Relaxed structures: Hf2SnSb3

In Hf2SnSb3, every Sn atom was replaced by Ga, Ge or Pd. Each began in the structure of Hf2SnSb3, and the atoms and the lattice relaxed within its symmetry.

Hf2SnSb3 (P-4m2), relaxed in rev-vdW-DF2 (VASP):
{"group": "P-4m2", "cell": {"a": 4.066, "c": 8.623}, "sites": [["Hf", "2g", 0, 0.5, 0.266], ["Sb", "1b", 0.5, 0.5, 0], ["Sb", "2g", 0, 0.5, 0.6159], ["Sn", "1a", 0, 0, 0]]}

Hf2SnSb3 (P-4m2), relaxed in r2SCAN+SOC (our DFT code):
{"group": "P-4m2", "cell": {"a": 4.059, "c": 8.659}, "sites": [["Hf", "2g", 0, 0.5, 0.2662], ["Sb", "1b", 0.5, 0.5, 0], ["Sb", "2g", 0, 0.5, 0.6144], ["Sn", "1a", 0, 0, 0]]}

Hf2SnSb3 (P-4m2), relaxed in mBEEF (VASP):
{"group": "P-4m2", "cell": {"a": 4.016, "c": 8.54}, "sites": [["Hf", "2g", 0, 0.5, 0.2652], ["Sb", "1b", 0.5, 0.5, 0], ["Sb", "2g", 0, 0.5, 0.6135], ["Sn", "1a", 0, 0, 0]]}

Hf2SnSb3 (P-4m2), relaxed in HSE06 (our DFT code):
{"group": "P-4m2", "cell": {"a": 4.045, "c": 8.656}, "sites": [["Hf", "2g", 0, 0.5, 0.2665], ["Sb", "1b", 0.5, 0.5, 0], ["Sb", "2g", 0, 0.5, 0.6117], ["Sn", "1a", 0, 0, 0]]}

Hf2SnSb3 (P-4m2), relaxed in LDA (SIESTA):
{"group": "P-4m2", "cell": {"a": 4.01, "c": 8.505}, "sites": [["Hf", "2g", 0, 0.5, 0.2658], ["Sb", "1b", 0.5, 0.5, 0], ["Sb", "2g", 0, 0.5, 0.6158], ["Sn", "1a", 0, 0, 0]]}

Hf2GaSb3 (P-4m2), relaxed in rev-vdW-DF2 (VASP):
{"group": "P-4m2", "cell": {"a": 3.919, "c": 8.637}, "sites": [["Ga", "1a", 0, 0, 0], ["Hf", "2g", 0, 0.5, 0.2601], ["Sb", "1b", 0.5, 0.5, 0], ["Sb", "2g", 0, 0.5, 0.6163]]}

Hf2GaSb3 (P-4m2), relaxed in r2SCAN+SOC (our DFT code):
{"group": "P-4m2", "cell": {"a": 3.909, "c": 8.681}, "sites": [["Ga", "1a", 0, 0, 0], ["Hf", "2g", 0, 0.5, 0.2603], ["Sb", "1b", 0.5, 0.5, 0], ["Sb", "2g", 0, 0.5, 0.6157]]}

Hf2GaSb3 (P-4m2), relaxed in mBEEF (VASP):
{"group": "P-4m2", "cell": {"a": 3.869, "c": 8.578}, "sites": [["Ga", "1a", 0, 0, 0], ["Hf", "2g", 0, 0.5, 0.2596], ["Sb", "1b", 0.5, 0.5, 0], ["Sb", "2g", 0, 0.5, 0.6137]]}

Hf2GaSb3 (P-4m2), relaxed in HSE06 (our DFT code):
{"group": "P-4m2", "cell": {"a": 3.898, "c": 8.685}, "sites": [["Ga", "1a", 0, 0, 0], ["Hf", "2g", 0, 0.5, 0.2609], ["Sb", "1b", 0.5, 0.5, 0], ["Sb", "2g", 0, 0.5, 0.6155]]}

Hf2GeSb3 (P-4m2), relaxed in PBEsol (our DFT code):
{"group": "P-4m2", "cell": {"a": 3.91, "c": 8.51}, "sites": [["Ge", "1a", 0, 0, 0], ["Hf", "2g", 0, 0.5, 0.2576], ["Sb", "1b", 0.5, 0.5, 0], ["Sb", "2g", 0, 0.5, 0.6144]]}

Hf2GeSb3 (P-4m2), relaxed in rev-vdW-DF2 (VASP):
{"group": "P-4m2", "cell": {"a": 3.95, "c": 8.567}, "sites": [["Ge", "1a", 0, 0, 0], ["Hf", "2g", 0, 0.5, 0.2582], ["Sb", "1b", 0.5, 0.5, 0], ["Sb", "2g", 0, 0.5, 0.616]]}

Hf2GeSb3 (P-4m2), relaxed in r2SCAN+SOC (our DFT code):
{"group": "P-4m2", "cell": {"a": 3.94, "c": 8.602}, "sites": [["Ge", "1a", 0, 0, 0], ["Hf", "2g", 0, 0.5, 0.2579], ["Sb", "1b", 0.5, 0.5, 0], ["Sb", "2g", 0, 0.5, 0.615]]}

Hf2GeSb3 (P-4m2), relaxed in mBEEF (VASP):
{"group": "P-4m2", "cell": {"a": 3.895, "c": 8.471}, "sites": [["Ge", "1a", 0, 0, 0], ["Hf", "2g", 0, 0.5, 0.2573], ["Sb", "1b", 0.5, 0.5, 0], ["Sb", "2g", 0, 0.5, 0.6132]]}

Hf2GeSb3 (P-4m2), relaxed in HSE06 (our DFT code):
{"group": "P-4m2", "cell": {"a": 3.928, "c": 8.596}, "sites": [["Ge", "1a", 0, 0, 0], ["Hf", "2g", 0, 0.5, 0.2588], ["Sb", "1b", 0.5, 0.5, 0], ["Sb", "2g", 0, 0.5, 0.613]]}

Hf2GeSb3 (P-4m2), relaxed in LDA (SIESTA):
{"group": "P-4m2", "cell": {"a": 3.897, "c": 8.451}, "sites": [["Ge", "1a", 0, 0, 0], ["Hf", "2g", 0, 0.5, 0.2579], ["Sb", "1b", 0.5, 0.5, 0], ["Sb", "2g", 0, 0.5, 0.616]]}

Hf2PdSb3 (P-4m2), relaxed in rev-vdW-DF2 (VASP):
{"group": "P-4m2", "cell": {"a": 3.942, "c": 8.503}, "sites": [["Hf", "2g", 0, 0.5, 0.2607], ["Pd", "1a", 0, 0, 0], ["Sb", "1b", 0.5, 0.5, 0], ["Sb", "2g", 0, 0.5, 0.622]]}

Hf2PdSb3 (P-4m2), relaxed in r2SCAN+SOC (our DFT code):
{"group": "P-4m2", "cell": {"a": 3.939, "c": 8.548}, "sites": [["Hf", "2g", 0, 0.5, 0.2621], ["Pd", "1a", 0, 0, 0], ["Sb", "1b", 0.5, 0.5, 0], ["Sb", "2g", 0, 0.5, 0.6221]]}

Hf2PdSb3 (P-4m2), relaxed in mBEEF (VASP):
{"group": "P-4m2", "cell": {"a": 3.884, "c": 8.477}, "sites": [["Hf", "2g", 0, 0.5, 0.2608], ["Pd", "1a", 0, 0, 0], ["Sb", "1b", 0.5, 0.5, 0], ["Sb", "2g", 0, 0.5, 0.6183]]}

Hf2PdSb3 (P-4m2), relaxed in HSE06 (our DFT code):
{"group": "P-4m2", "cell": {"a": 3.919, "c": 8.596}, "sites": [["Hf", "2g", 0, 0.5, 0.264], ["Pd", "1a", 0, 0, 0], ["Sb", "1b", 0.5, 0.5, 0], ["Sb", "2g", 0, 0.5, 0.6196]]}

Hf2GaSb3 (P-4m2), held on the lattice of Hf2SnSb3, relaxed in r2SCAN (our DFT code):
{"group": "P-4m2", "cell": {"a": 4.06, "c": 8.666}, "sites": [["Ga", "1a", 0, 0, 0], ["Hf", "2g", 0, 0.5, 0.262], ["Sb", "1b", 0.5, 0.5, 0], ["Sb", "2g", 0, 0.5, 0.6203]]}

Hf2GaSb3 (P-4m2), held on the lattice of Hf2SnSb3, relaxed in PBEsol (our DFT code):
{"group": "P-4m2", "cell": {"a": 4.027, "c": 8.567}, "sites": [["Ga", "1a", 0, 0, 0], ["Hf", "2g", 0, 0.5, 0.2614], ["Sb", "1b", 0.5, 0.5, 0], ["Sb", "2g", 0, 0.5, 0.6199]]}

Hf2GaSb3 (P-4m2), held on the lattice of Hf2SnSb3, relaxed in rev-vdW-DF2 (VASP):
{"group": "P-4m2", "cell": {"a": 4.066, "c": 8.623}, "sites": [["Ga", "1a", 0, 0, 0], ["Hf", "2g", 0, 0.5, 0.2619], ["Sb", "1b", 0.5, 0.5, 0], ["Sb", "2g", 0, 0.5, 0.6214]]}

Hf2GaSb3 (P-4m2), held on the lattice of Hf2SnSb3, relaxed in r2SCAN+SOC (our DFT code):
{"group": "P-4m2", "cell": {"a": 4.059, "c": 8.66}, "sites": [["Ga", "1a", 0, 0, 0], ["Hf", "2g", 0, 0.5, 0.262], ["Sb", "1b", 0.5, 0.5, 0], ["Sb", "2g", 0, 0.5, 0.6204]]}

Hf2GaSb3 (P-4m2), held on the lattice of Hf2SnSb3, relaxed in mBEEF (VASP):
{"group": "P-4m2", "cell": {"a": 4.016, "c": 8.541}, "sites": [["Ga", "1a", 0, 0, 0], ["Hf", "2g", 0, 0.5, 0.2614], ["Sb", "1b", 0.5, 0.5, 0], ["Sb", "2g", 0, 0.5, 0.6188]]}

Hf2GaSb3 (P-4m2), held on the lattice of Hf2SnSb3, relaxed in HSE06 (our DFT code):
{"group": "P-4m2", "cell": {"a": 4.045, "c": 8.656}, "sites": [["Ga", "1a", 0, 0, 0], ["Hf", "2g", 0, 0.5, 0.2621], ["Sb", "1b", 0.5, 0.5, 0], ["Sb", "2g", 0, 0.5, 0.6192]]}
